Relaxed structures: amorphous Si59B41 oxynitride with 34% N

A learned potential made each cell by melting and quenching, and DFT then relaxed it at 0 K.

A cell of the glass, with its volume free (B16N20O40Si23), relaxed in r2SCAN+rVV10:
99
Lattice="10.8168 0 0 0 10.8168 0 0 0 10.8168" pbc="T T T"
O 0.307 0.924 0.144
Si 3.272 1.531 0.243
Si 5.767 3.104 0.336
N 4.681 4.446 0.35
B 4.754 7.185 0.387
O 4.874 1.724 0.514
B 10.284 4.966 0.495
O 8.985 2.405 0.587
O 2.652 0.086 0.727
O 0.39 3.68 0.666
B 1.919 3.925 0.69
Si 1.073 10.464 0.835
Si 10.547 2.203 0.964
O 2.447 2.639 1.048
B 8.33 3.521 1.099
O 9.002 4.69 1.138
O 0.194 5.95 1.209
N 6.937 3.416 1.581
N 2.344 4.941 1.763
Si 4.033 5.135 1.836
N 4.368 6.884 1.753
B 1.163 5.671 2.16
N 0.019 10.052 2.211
O 0.003 1.865 2.521
B 10.413 8.806 2.685
O 3.331 8.932 2.694
B 3.709 7.601 2.803
N 8.386 0.805 2.993
O 4.909 4.473 3.026
Si 9.993 0.562 3.097
Si 6.48 4.065 3.108
O 2.712 0.633 3.28
N 9.956 7.778 3.322
O 7.259 5.463 3.5
N 0.894 6.009 3.539
B 10.359 6.512 3.825
B 3.092 1.709 3.917
Si 2.936 9.941 3.894
O 5.738 0.548 3.96
O 3.365 6.943 3.985
Si 7.228 1.237 4.059
N 6.778 2.951 4.414
B 8.03 6.038 4.428
N 3.5 2.679 4.614
N 9.446 5.656 4.634
O 1.546 9.543 4.609
Si 2.071 6.263 4.726
B 5.428 10.231 4.654
N 10.471 0.324 4.781
N 6.369 9.282 5.019
O 4.092 10.022 4.993
B 6.844 8.136 5.198
B 0.499 10.115 5.24
O 9.615 2.863 5.373
N 7.409 6.922 5.471
O 7.816 0.907 5.582
O 2.603 5.039 5.615
Si 9.368 1.271 5.719
Si 9.496 4.408 5.785
O 1.251 7.152 5.839
Si 3.444 3.69 5.905
Si 6.51 3.412 6.041
N 5.072 4.281 6.331
O 7.805 4.621 6.379
O 0.288 9.56 6.584
Si 7.422 6.195 7.014
O 2.661 2.918 7.112
Si 1.238 8.093 7.124
O 10.324 4.621 7.152
O 9.733 0.977 7.258
O 6.77 2.551 7.399
N 2.679 8.776 7.505
B 5.034 5.038 7.572
O 1.48 0.659 7.79
B 3.9 8.783 7.845
Si 0.039 10.802 7.771
N 5.988 6.11 7.952
O 8.603 6.659 7.969
Si 1.962 2.14 8.314
O 5.133 8.655 8.273
O 4.041 4.708 8.415
N 0.354 7.559 8.453
B 7.365 2.872 8.621
O 8.707 3.117 8.623
Si 10.152 3.869 8.634
O 0.541 2.809 8.762
O 10.285 10.052 9.042
Si 9.821 6.618 9.065
Si 5.385 7.258 9.155
O 3.027 1.78 9.468
O 6.58 3 9.732
Si 10.769 8.664 9.725
N 10.12 5.129 9.763
Si 3.642 5.076 9.938
N 3.973 6.76 10.006
O 2.199 4.427 10.164
O 9.514 7.76 10.227
O 5.981 7.667 10.656
O 1.048 9.071 10.814

A cell of the glass, with its volume free (B17N21O40Si23), relaxed in r2SCAN+rVV10:
101
Lattice="10.6973 0 0 0 10.6973 0 0 0 10.6973" pbc="T T T"
N 8.004 3.23 0.218
N 10.558 1.931 0.342
N 0.607 10.213 0.41
O 8.539 10.555 0.395
Si 6.956 10.096 0.512
N 2.934 2.749 0.581
Si 6.866 4.426 0.718
Si 2.063 9.575 0.962
Si 2.703 4.375 1.113
O 10.633 5.878 1.125
N 2.018 7.911 1.215
N 6.9 8.607 1.212
Si 9.765 9.939 1.225
Si 3.679 7.141 1.259
Si 8.069 7.535 1.31
O 6.053 0.43 1.392
O 3.758 5.548 1.431
N 7.728 5.91 1.461
N 9.677 8.239 1.475
N 3.203 10.664 1.499
Si 0.4 7.281 1.78
Si 2.823 1.672 1.951
Si 10.479 1.74 2.084
Si 4.786 0.237 2.337
O 6.478 4.064 2.325
O 9.954 0.245 2.503
O 1.926 4.315 2.577
O 4.43 7.704 2.553
O 9.574 2.932 2.651
N 1.345 1.981 2.791
N 4.214 1.717 2.928
Si 7.328 5.266 3.029
B 1.305 3.364 3.333
O 0.617 7.177 3.358
O 5.039 9.973 3.589
O 8.677 4.978 3.912
Si 4.325 8.575 3.906
O 6.425 6.128 4.047
Si 9.533 3.625 4.132
O 4.248 3.979 4.1
O 6.563 2.176 4.183
Si 4.964 2.503 4.229
O 2.724 8.738 4.167
N 0.52 3.765 4.54
Si 1.699 7.52 4.509
O 2.603 6.18 4.65
B 7.7 1.725 4.807
O 8.027 0.381 4.94
O 8.727 2.622 5.087
Si 3.461 4.9 5.183
O 5.068 7.971 5.189
Si 5.798 6.562 5.471
O 4.613 1.985 5.735
O 9.761 9.585 5.671
O 0.848 8.009 5.76
B 1.002 4.101 5.88
B 8.956 10.691 5.886
O 4.694 5.526 6.024
N 2.432 4.017 6.231
B 10.62 8.793 6.4
O 6.908 6.709 6.604
O 0.06 4.571 6.795
O 9.105 0.721 7.037
O 6.98 1.859 6.997
Si 5.325 2.023 7.192
O 8.103 4.623 7.258
B 7.823 5.999 7.28
B 8.197 1.562 7.64
Si 3.137 4.046 7.844
N 10.496 8.52 7.821
Si 9.619 4.988 7.872
O 4.927 0.643 7.997
N 4.728 3.411 8.044
N 8.94 6.609 7.957
B 9.136 8.026 8.085
B 3.092 6.894 8.246
O 2.14 7.876 8.21
O 2.779 5.586 8.261
O 4.398 7.283 8.262
O 8.154 8.959 8.322
B 0.808 7.764 8.487
N 8.515 2.069 8.942
O 2.258 3.124 8.856
B 6.935 8.95 8.963
B 5.766 0.694 9.099
O 6.399 7.735 9.262
B 5.442 3.422 9.386
N 10.12 4.407 9.429
B 5.061 7.508 9.415
O 0.416 6.922 9.511
N 6.063 2.03 9.639
N 6.387 10.172 9.578
O 1.864 1.087 9.843
B 7.428 2.388 9.87
B 2.403 2.373 9.961
Si 9.47 2.931 10.093
N 5.698 4.513 10.224
Si 0.385 5.517 10.29
B 0.732 0.868 10.55
O 1.859 4.995 10.603
O 4.352 7.645 10.593

A cell of the glass, with its volume free (B16N20O40Si23), relaxed in r2SCAN+rVV10:
99
Lattice="10.8724 0 0 0 10.8724 0 0 0 10.8724" pbc="T T T"
O 10.54 4.647 0.03
Si 0.693 0.209 0.056
B 8.333 7.159 0.066
O 4.398 3.172 0.196
O 1.535 9.717 0.166
B 9.219 9.67 0.395
O 5.352 0.817 0.619
O 3.977 5.721 0.847
O 8.296 3.932 0.98
O 2.094 3.952 0.979
N 7.733 6.482 1.099
Si 3.713 4.168 1.292
O 1.192 1.026 1.395
O 7.804 0.883 1.516
B 7.788 5.097 1.53
O 9.514 9.769 1.778
Si 6.242 1.054 1.929
Si 9.085 0.36 2.328
B 0.702 1.65 2.499
B 7.24 6.801 2.508
O 6.101 2.487 2.62
N 10.146 1.623 2.719
O 4.267 3.933 2.822
N 7.266 5.222 2.861
O 6.011 10.828 3.114
O 7.02 7.863 3.161
B 5.38 3.328 3.425
O 1.506 2.271 3.467
N 9.921 5.761 3.684
O 0.976 7.805 3.891
O 8.567 0.034 3.984
B 9.79 2.38 3.968
O 8.863 3.309 4.035
Si 8.5 4.954 3.976
Si 0.498 6.251 4.03
Si 6.876 10.809 4.46
N 1.802 5.4 4.569
O 0.162 10.114 4.669
O 5.676 3.353 4.809
Si 1.333 2.006 5.095
Si 1.079 8.845 5.11
Si 9.868 0.214 5.168
N 10.47 1.786 5.176
O 2.496 0.9 5.349
O 6.775 1.286 5.341
O 7.817 5.289 5.391
O 6.651 9.547 5.396
O 2.577 9.266 5.564
B 6.51 2.598 5.661
B 2.31 5.436 5.752
Si 3.084 10.62 6.315
O 1.617 2.945 6.409
O 0.381 8.236 6.416
O 9.072 10.72 6.476
O 4.68 10.684 6.551
Si 7.337 4.896 6.842
Si 5.885 9.611 6.835
N 7.118 3.132 6.925
N 2.73 5.265 7.031
N 5.801 5.56 7.239
O 5.114 8.251 7.256
B 8.548 9.874 7.384
Si 2.216 3.708 7.698
O 8.504 5.606 7.732
Si 4.284 5.037 7.836
O 2.407 10.803 7.777
N 7.176 9.87 7.929
Si 10.799 8.097 7.951
N 9.275 8.846 8.072
O 3.825 3.481 8.152
Si 5.582 7 8.184
N 10.731 6.415 8.377
Si 7.394 2.495 8.545
B 9.351 6.083 8.681
B 2.51 0.66 8.934
O 8.324 1.168 8.956
N 1.263 3.5 9.096
N 4.35 6.241 9.071
O 6.799 7.503 9.079
N 1.21 8.205 9.112
Si 7.857 8.728 9.068
O 5.988 2.136 9.244
B 0.981 6.76 9.248
O 8.118 3.713 9.353
N 1.245 1.026 9.535
O 3.7 0.964 9.504
B 0.574 2.277 9.505
B 9.368 1.08 9.841
O 8.9 6.385 9.931
N 10.127 2.301 10.114
N 1.817 5.978 10.097
B 1.981 8.727 10.225
Si 4.826 1.812 10.304
Si 3.4 6.545 10.435
Si 1.234 4.477 10.548
Si 9.241 3.717 10.561
O 3.167 8.14 10.63
N 9.865 10.798 10.565
N 8.4 8.665 10.693

A cell of the glass, with its volume free (B15N21O39Si24), relaxed in r2SCAN+rVV10:
99
Lattice="10.8358 0 0 0 10.8358 0 0 0 10.8358" pbc="T T T"
O 8.649 9.61 0.006
O 5.694 5.517 0.149
B 8.502 8.26 0.185
O 3.744 7.267 0.287
O 6.887 0.207 0.534
O 1.921 5.334 0.618
N 1.273 8.116 1.024
B 1.763 9.442 0.979
N 2.155 10.651 1.009
Si 2.407 6.785 1.059
N 9.291 7.467 1.078
O 4.584 1.008 1.192
Si 1.372 3.844 1.172
O 2.453 2.604 1.334
N 7.983 5.046 1.377
Si 3.019 1.112 1.649
B 8.505 6.397 1.706
Si 6.055 0.82 1.794
Si 10.656 7.999 2.003
O 6.664 2.265 2.268
N 0.664 4.191 2.638
O 2.694 6.595 2.672
O 10.487 9.451 2.737
B 7.997 5.012 2.881
N 8.202 6.421 3.122
O 4.011 8.939 3.218
O 6.095 10.794 3.224
O 3.195 0.816 3.271
N 10.786 6.94 3.363
Si 0.793 5.471 3.581
Si 6.734 2.938 3.733
Si 3.723 7.419 3.658
O 5.048 6.503 3.8
N 8.019 4.019 3.929
O 1.715 9.686 3.939
B 0.388 9.775 3.891
Si 3.24 10.199 3.979
O 5.449 3.861 4.052
Si 9.308 6.887 4.312
O 8.337 10.52 4.416
Si 6.844 0.22 4.683
Si 4.977 5.198 4.801
O 6.849 1.827 4.895
B 9.204 9.623 4.894
O 10.517 10.058 5.014
O 3.423 4.853 5.091
O 2.9 7.407 5.056
O 1.071 5.484 5.193
N 8.917 8.223 5.253
O 9.389 5.695 5.417
N 3.996 10.333 5.504
Si 8.642 4.26 5.556
Si 2.484 5.995 5.777
O 9.598 2.986 5.889
B 5.162 9.653 6.123
N 6.399 10.423 6.238
N 5.622 5.694 6.321
B 3.408 0.295 6.529
O 5.032 8.36 6.536
O 2.073 0.578 6.551
N 7.695 4.41 7.036
Si 9.07 8.044 6.96
B 6.286 4.691 7.158
Si 4.734 6.912 7.238
O 8.826 9.653 7.283
Si 9.743 2.462 7.437
N 3.042 6.303 7.361
O 4.195 0.681 7.598
N 10.608 7.73 7.613
Si 7.21 0.195 7.725
N 8.876 0.991 7.667
B 9.66 10.652 7.705
O 7.771 7.474 7.75
B 0.211 8.918 7.9
Si 1.318 0.768 7.995
N 0.488 2.202 8.062
O 5.559 4.025 8.114
N 0.191 10.296 8.102
O 6.551 1.593 8.248
B 8.406 4.531 8.343
N 9.644 3.861 8.456
O 1.487 4.728 8.467
B 2.671 5.42 8.46
B 3.685 1.188 8.78
N 5.342 7.227 8.825
Si 6.837 8.113 8.946
Si 5.803 2.721 9.081
Si 0.413 3.64 9.056
N 6.922 9.883 9.07
O 2.443 0.761 9.164
O 7.826 5.174 9.416
O 4.337 2.139 9.482
O 3.566 5.287 9.476
Si 4.634 6.329 10.108
O 6.619 3.161 10.42
O 7.413 7.66 10.418
B 7.453 10.238 10.431
O 0.511 3.426 10.657
Si 7.089 4.692 10.795

A cell of the glass, with its volume free (B16N20O40Si23), relaxed in r2SCAN+rVV10:
99
Lattice="10.8211 0 0 0 10.8211 0 0 0 10.8211" pbc="T T T"
O 1.15 5.217 0.22
O 5.234 4.829 0.4
O 8.808 3.357 0.589
Si 2.723 1.887 0.748
N 5.117 7.607 0.759
O 0.499 9.569 0.915
O 4.331 1.794 1.028
B 2.197 4.771 0.956
O 7.818 7.949 0.975
O 2.316 3.409 1.186
O 9.642 5.785 1.186
B 1.776 10 1.222
Si 4.651 5.997 1.344
O 2.788 9.091 1.27
O 3.062 5.726 1.429
N 1.981 0.577 1.627
Si 4.357 8.882 1.663
O 5.232 10.265 1.736
Si 9.112 4.377 1.805
B 8.234 8.014 2.19
Si 4.951 0.965 2.287
O 5.312 5.646 2.755
O 6.228 1.728 2.941
N 7.801 4.353 2.899
N 9.991 3.499 3.024
O 4.318 8.242 3.146
Si 2.243 0.629 3.335
N 8.672 8.08 3.394
O 3.842 0.894 3.492
B 8.674 3.429 3.623
Si 6.487 5.118 3.703
O 1.422 1.902 3.804
Si 0.449 3.141 4.065
O 1.448 4.411 4.203
O 1.827 10.127 4.172
B 4.258 8.634 4.441
Si 6.538 2.298 4.457
B 8.172 7.367 4.48
N 8.272 2.502 4.637
N 7.029 6.446 4.584
N 5.956 3.889 4.807
O 5.131 9.564 4.907
B 1.133 5.256 5.246
O 0.621 8.035 5.248
O 3.25 8.15 5.219
O 10.683 5.706 5.348
Si 1.89 9.015 5.399
O 5.909 1.224 5.464
B 9.24 2.201 5.634
N 10.604 2.648 5.63
O 7.445 9.955 5.843
N 8.634 7.269 5.891
Si 5.912 10.506 5.926
B 7.427 6.404 5.967
Si 10.326 7.155 6.064
O 2.108 5.424 6.205
B 2.752 4.255 6.537
Si 5.685 4.277 6.461
O 8.741 1.342 6.668
B 0.806 2.421 6.674
O 1.995 3.109 6.735
O 4.092 4.218 6.722
N 10.074 9.722 6.678
Si 8.623 10.392 6.82
N 1.993 9.801 6.918
N 6.594 5.729 6.953
O 6.401 3.122 7.382
Si 0.504 10.484 7.388
O 5.468 10.526 7.461
O 10.702 6.923 7.624
N 0.633 1.37 7.658
O 5.395 7.987 7.915
B 8.441 1.418 8.098
Si 5.977 6.548 8.317
N 8.152 0.087 8.425
Si 2.428 9.285 8.538
B 7.067 3.263 8.562
O 1.893 7.74 8.616
B 0.591 7.345 8.67
Si 5.233 9.472 8.678
N 8.379 2.671 8.754
O 4.904 5.492 8.968
N 0.804 10.198 9.202
Si 0.941 1.223 9.329
N 3.763 9.668 9.368
O 6.54 3.856 9.649
O 9.979 4.748 9.581
O 6.969 6.794 9.627
B 7.934 10.015 9.563
N 6.633 9.433 9.81
Si 9.465 3.229 9.947
B 5.523 4.712 9.923
O 2.345 1.663 9.994
N 10.713 7.466 9.983
O 10.611 2.067 10.096
Si 10.621 9.173 10.337
O 9.078 9.677 10.281
Si 10.557 5.884 10.644
Si 6.583 7.954 10.718

A cell of the glass, with its volume free (B17N21O40Si23), relaxed in r2SCAN+rVV10:
101
Lattice="11.0767 0 0 0 11.0767 0 0 0 11.0767" pbc="T T T"
O 4.063 4.694 0.046
O 5.333 0.049 0.119
O 0.159 7.33 0.224
N 6.271 8.918 0.295
O 0.552 4.56 0.425
Si 4.964 1.524 0.586
O 0.173 2.019 0.575
Si 5.054 5.795 0.741
O 8.354 10.518 0.766
O 4.065 6.937 1.222
O 3.596 1.381 1.492
Si 0.435 3.344 1.492
B 0.482 7.168 1.549
O 5.962 2.391 1.566
Si 7.313 9.508 1.56
O 5.901 5.031 1.927
O 1.751 6.958 1.88
B 3.106 7.287 2.213
O 1.714 2.994 2.37
O 10.507 7.179 2.468
O 6.291 10.273 2.537
Si 5.607 3.602 2.636
N 8.213 8.485 2.605
Si 3.072 2.268 2.748
O 10.586 3.875 2.69
O 4.034 3.541 2.947
B 9.34 7.618 2.983
N 3.451 7.926 3.358
O 7.479 1.175 3.637
Si 6.591 10.909 3.981
B 8.197 8.7 4.082
N 2.878 1.386 4.212
B 7.502 2.412 4.158
N 6.342 3.326 4.184
Si 0.212 4.068 4.179
N 9.02 7.53 4.44
B 4.046 0.712 4.536
O 1.64 4.827 4.543
B 2.742 8.148 4.485
N 5.212 0.255 4.799
O 10.233 5.109 4.763
N 7.764 9.871 4.772
N 0.308 2.514 4.934
N 8.643 2.847 4.859
O 2.003 7.143 5.229
O 2.636 9.364 5.157
B 2.003 5.84 5.383
B 5.79 3.541 5.515
Si 9.444 6.289 5.484
Si 1.764 1.762 5.569
Si 9.906 1.946 5.557
N 9.692 0.26 5.831
O 4.569 4.056 5.785
B 8.346 10.637 5.876
N 1.154 0.285 6.132
Si 8.265 3.809 6.228
O 8.22 5.419 6.19
B 10.943 10.714 6.188
Si 1.845 9.832 6.463
N 6.689 3.258 6.703
O 2.522 5.412 6.708
O 10.456 6.725 6.674
N 0.161 9.364 6.666
N 2.484 2.55 6.816
Si 3.402 3.857 6.914
O 7.498 10.969 6.872
N 9.564 2.988 7.076
O 8.684 8.508 7.284
Si 10.294 8.174 7.366
B 6.79 2.344 7.726
O 2.823 9.672 7.743
B 7.617 0.231 8.237
B 10.24 3.048 8.198
B 7.847 8.886 8.309
Si 2.686 5.818 8.398
N 3.74 4.452 8.525
N 7.176 1.511 8.646
O 6.853 8.028 8.745
O 3.064 7.323 8.793
O 10.708 7.939 8.897
N 8.104 10.178 9.017
O 1.276 5.497 9.096
Si 2.983 8.938 9.171
N 10.955 3.165 9.31
O 1.038 0.555 9.601
O 9.851 5.648 9.868
Si 3.742 3.577 10.009
Si 0.138 4.782 9.964
O 4.313 9.347 9.963
O 1.675 9.379 10.042
B 0.712 10.343 10.033
Si 0.91 2.032 10.189
O 2.285 2.859 10.25
Si 10.067 7.25 10.217
O 4.766 2.358 10.269
Si 6.93 7.716 10.369
Si 8.918 9.84 10.489
O 10.513 10.133 10.457
N 8.644 8.065 10.627
O 6.201 6.311 10.738
B 5.256 9.805 10.864
